Relaxed surfaces of HfTi2N2 (R-3m)

Miller indices refer to the conventional cell with roughly a = 3.1 Å, c = 21.7 Å. A slab's termination, or an adsorbate's site, needn't be the most stable one. Unless it was free, the lattice is the bulk crystal's, which may come from another functional.

A (0 1 -1 11) slab (7 Hf, 14 N and 14 Ti atoms), relaxed in r2SCAN:
35
Lattice="3.0831 0 0 1.5416 12.2506 0 0 0 26.507" pbc="T T F"
Ti 3.083 3.036 7.677
N 1.542 4.389 7.863
Hf 3.083 5.886 8.5
N 1.542 7.424 8.911
Ti 1.542 0.769 9.148
Ti 3.083 8.668 9.45
N 3.083 2.161 9.497
Hf 1.542 3.707 10.061
N 3.083 5.261 10.54
Ti 1.542 10.861 10.779
Ti 1.542 6.654 11.016
N 1.542 0.029 11.09
Hf 3.083 1.564 11.634
N 1.542 3.085 12.19
Ti 3.083 8.732 12.323
Ti 3.083 4.511 12.559
N 1.542 10.177 12.73
Hf 3.083 11.698 13.253
N 3.083 0.968 13.777
Ti 1.542 6.634 13.948
Ti 1.542 2.413 14.184
N 3.083 8.061 14.317
Hf 1.542 9.582 14.873
N 3.083 11.116 15.417
Ti 3.083 4.491 15.491
Ti 3.083 0.284 15.728
N 1.542 5.885 15.967
Hf 3.083 7.439 16.446
N 1.542 8.985 17.01
Ti 1.542 2.477 17.057
Ti 3.083 10.377 17.359
N 3.083 3.722 17.596
Hf 1.542 5.259 18.007
N 3.083 6.757 18.644
Ti 1.542 8.11 18.83

A (0 1 -1 14) slab (8 Hf, 16 N and 16 Ti atoms), relaxed in r2SCAN:
40
Lattice="3.0831 0 0 0 14.4737 0 0 0 27.0253" pbc="T T F"
Ti 0 2.604 7.7
N 1.542 3.928 8.036
Hf 0 5.34 8.837
Ti 1.542 0.209 8.893
N 0 1.53 9.411
N 1.542 6.817 9.419
Hf 1.542 2.993 10.144
Ti 0 7.995 10.092
Ti 0 12.306 10.264
N 1.542 13.649 10.72
N 0 4.481 10.791
Hf 0 0.653 11.442
Ti 1.542 5.808 11.425
Ti 1.542 9.993 11.667
N 0 11.379 12.095
N 1.542 2.114 12.176
Ti 0 3.492 12.709
Hf 1.542 12.841 12.818
Ti 0 7.72 12.957
N 1.542 9.115 13.523
N 0 14.3 13.502
Ti 1.542 1.221 14.069
Hf 0 10.574 14.208
Ti 1.542 5.45 14.317
N 0 6.828 14.85
N 1.542 12.036 14.93
Ti 0 13.422 15.358
Ti 0 3.133 15.6
Hf 1.542 8.288 15.583
N 1.542 4.46 16.234
N 0 9.766 16.305
Ti 1.542 11.109 16.761
Ti 1.542 0.946 16.933
Hf 0 5.948 16.882
N 0 2.124 17.607
N 1.542 7.411 17.615
Ti 0 8.732 18.132
Hf 1.542 3.601 18.188
N 0 5.014 18.989
Ti 1.542 6.337 19.326

A (1 1 -2 18) slab (11 Hf, 22 N and 22 Ti atoms), relaxed in r2SCAN:
55
Lattice="5.3402 0 0 1.7801 11.8228 0 0 0 24.7673" pbc="T T F"
N 5.234 8.409 7.534
Ti 4.486 6.556 7.689
Hf 6.143 10.495 7.678
N 5.139 0.658 7.755
Ti 0.696 2.375 7.809
N 2.728 7.089 8.417
Ti 1.814 5.176 8.628
Hf 3.575 9.19 8.582
N 4.48 11.202 8.649
Ti 3.501 1.284 8.747
N 5.389 5.927 9.401
Hf 6.299 7.963 9.424
Ti 0.905 0.09 9.505
Ti 4.486 3.939 9.464
N 1.722 10.045 9.536
Ti 1.764 2.755 10.417
N 2.683 4.715 10.385
Hf 3.599 6.768 10.481
N 4.447 8.812 10.515
Ti 5.34 10.709 10.559
N 5.338 3.519 11.343
Ti 4.439 1.564 11.392
Hf 0.894 5.571 11.417
Ti 2.647 9.518 11.426
N 1.791 7.596 11.495
N 2.661 2.316 12.293
Ti 1.781 0.373 12.354
Hf 3.56 4.349 12.384
Ti 5.339 8.325 12.414
N 4.459 6.382 12.474
N 5.329 1.103 13.273
Ti 6.253 11.004 13.341
Hf 0.886 3.127 13.35
N 1.782 5.179 13.425
Ti 2.681 7.134 13.375
Ti 3.56 9.813 14.208
Hf 3.521 1.93 14.287
Ti 5.357 5.944 14.35
N 4.453 11.71 14.252
N 4.437 3.984 14.382
N 1.838 10.476 15.232
Hf 0.821 0.736 15.344
Ti 2.634 4.76 15.303
Ti 6.215 8.609 15.263
N 1.731 2.772 15.367
Ti 3.62 7.414 16.021
Ti 5.306 3.523 16.139
N 4.421 9.32 16.118
Hf 5.326 11.331 16.185
N 4.393 1.609 16.35
Ti 1.084 6.323 16.958
N 1.981 8.041 17.012
Ti 2.634 2.142 17.078
Hf 2.757 10.026 17.089
N 1.886 0.289 17.233

A (0 1 -1 17) slab (9 Hf, 18 N and 18 Ti atoms), relaxed in r2SCAN:
45
Lattice="3.0831 0 0 1.5416 16.8273 0 0 0 27.3094" pbc="T T F"
Ti 3.083 2.271 7.707
N 1.542 3.563 8.155
Ti 3.083 16.611 8.699
Hf 3.083 4.901 9.071
N 3.083 1.061 9.321
N 1.542 6.324 9.78
Ti 1.542 14.163 9.861
Hf 1.542 2.454 10.175
N 3.083 15.432 10.437
Ti 3.083 7.441 10.551
N 3.083 3.879 10.944
Ti 3.083 11.695 11.076
Hf 3.083 0.011 11.277
N 1.542 12.994 11.585
Ti 1.542 5.146 11.691
N 1.542 1.401 12.126
Ti 1.542 9.299 12.301
Hf 3.083 14.414 12.431
Ti 3.083 2.726 12.771
N 3.083 10.635 12.826
N 1.542 15.827 13.247
Ti 3.083 6.92 13.376
Hf 1.542 12.047 13.655
Ti 1.542 0.347 13.934
N 1.542 8.267 14.062
Ti 1.542 4.541 14.539
N 3.083 13.46 14.484
Hf 3.083 9.68 14.878
Ti 1.542 14.795 15.008
N 3.083 5.866 15.184
Ti 3.083 2.121 15.618
N 1.542 11.1 15.724
Hf 1.542 7.256 16.032
Ti 3.083 12.4 16.234
N 1.542 3.388 16.365
Ti 3.083 16.653 16.759
N 3.083 8.662 16.873
Hf 3.083 4.813 17.134
Ti 1.542 9.931 17.448
N 3.083 0.943 17.529
N 1.542 6.206 17.989
Hf 1.542 2.366 18.239
Ti 3.083 7.483 18.61
N 3.083 3.703 19.154
Ti 1.542 4.996 19.603

A (0 1 -1 23) slab (12 Hf, 24 N and 24 Ti atoms), relaxed in r2SCAN:
60
Lattice="3.0831 0 0 1.5416 21.7549 0 0 0 28.4665" pbc="T T F"
Ti 3.083 1.813 7.734
N 1.542 3.043 8.322
Ti 3.083 20.985 8.443
N 3.083 0.426 9.203
Ti 1.542 18.437 9.31
Hf 3.083 4.265 9.384
N 3.083 19.637 10.044
Hf 1.542 1.714 10.209
N 1.542 5.599 10.247
Ti 3.083 15.874 10.222
N 1.542 17.085 10.916
Hf 1.542 20.928 11.036
N 3.083 3.04 11.134
Ti 3.083 6.621 11.134
Ti 1.542 13.319 11.17
N 3.083 14.538 11.81
Hf 3.083 18.388 11.899
N 1.542 0.45 12.039
Ti 1.542 4.216 12.016
Ti 3.083 10.765 12.114
Ti 3.083 1.695 12.826
N 1.542 12.002 12.757
Hf 1.542 15.854 12.798
N 1.542 19.683 12.884
Ti 1.542 8.263 13.078
N 3.083 9.537 13.741
Hf 3.083 13.34 13.746
Ti 3.083 20.911 13.702
N 3.083 17.169 13.753
Ti 3.083 5.785 13.888
Ti 1.542 18.423 14.579
N 1.542 7.039 14.714
Hf 1.542 10.868 14.721
N 1.542 14.671 14.725
Ti 1.542 3.297 14.765
Ti 3.083 15.945 15.388
Ti 3.083 0.758 15.641
N 3.083 4.525 15.582
Hf 3.083 8.354 15.668
N 3.083 12.206 15.709
N 1.542 2.003 16.427
Ti 1.542 13.443 16.352
Ti 3.083 19.992 16.45
Hf 1.542 5.82 16.568
N 1.542 9.67 16.656
Ti 3.083 10.889 17.297
Ti 1.542 17.587 17.333
N 1.542 21.168 17.332
Hf 3.083 3.28 17.431
N 3.083 7.123 17.551
Ti 1.542 8.334 18.245
N 3.083 18.609 18.219
Hf 1.542 0.739 18.258
N 1.542 4.571 18.423
Hf 1.542 19.943 19.083
Ti 3.083 5.771 19.157
N 3.083 2.027 19.263
Ti 1.542 3.223 20.023
N 3.083 21.165 20.144
Ti 3.083 0.64 20.733

A (0 1 -1 20) slab (11 Hf, 22 N and 22 Ti atoms), relaxed in r2SCAN:
55
Lattice="3.0831 0 0 0 19.2636 0 0 0 28.4907" pbc="T T F"
Ti 0 2.022 7.728
N 1.542 3.28 8.257
Ti 1.542 18.742 8.56
N 0 0.708 9.264
Hf 0 4.553 9.258
Ti 0 16.231 9.551
N 1.542 5.927 10.055
Hf 1.542 2.044 10.205
N 1.542 17.468 10.22
Ti 1.542 13.711 10.578
Ti 0 6.996 10.889
N 0 3.415 11.065
N 0 14.953 11.213
Hf 0 18.806 11.152
Ti 0 11.173 11.649
Ti 1.542 4.636 11.889
N 1.542 0.869 12.092
Hf 1.542 16.306 12.135
N 1.542 12.446 12.229
Ti 1.542 8.727 12.747
Ti 0 2.152 12.819
N 0 17.651 13.056
Hf 0 13.82 13.151
N 0 10.026 13.348
Ti 0 6.295 13.682
Ti 1.542 18.919 13.814
N 1.542 15.183 14.044
Hf 1.542 11.387 14.245
N 1.542 7.591 14.446
Ti 1.542 3.855 14.677
Ti 0 16.479 14.808
N 0 12.748 15.143
Hf 0 8.954 15.339
N 0 5.123 15.434
Ti 0 1.358 15.672
Ti 1.542 14.047 15.743
N 1.542 10.328 16.262
N 1.542 2.642 16.398
Hf 1.542 6.468 16.356
Ti 1.542 18.138 16.602
Ti 0 11.601 16.842
Hf 0 3.968 17.339
N 0 7.821 17.278
N 0 0.096 17.425
Ti 0 15.778 17.602
Ti 1.542 9.063 17.913
Hf 1.542 1.467 18.286
N 1.542 5.306 18.27
N 1.542 16.847 18.436
Ti 0 6.543 18.94
N 0 2.803 19.227
Hf 0 18.221 19.233
Ti 1.542 4.032 19.931
N 1.542 0.23 20.234
Ti 0 1.488 20.763

A (0001) slab (2 Hf, 4 N and 4 Ti atoms), relaxed in r2SCAN:
10
Lattice="3.0831 0 0 -1.5416 2.6701 0 0 0 27.3903" pbc="T T F"
Ti 0 0 7.557
N 1.542 0.89 8.648
Hf 0 1.78 10.001
N 0 0 11.353
Ti 1.542 0.89 12.527
Ti 0 1.78 14.864
N 0 0 16.037
Hf 1.542 0.89 17.389
N 0 1.78 18.743
Ti 0 0 19.833
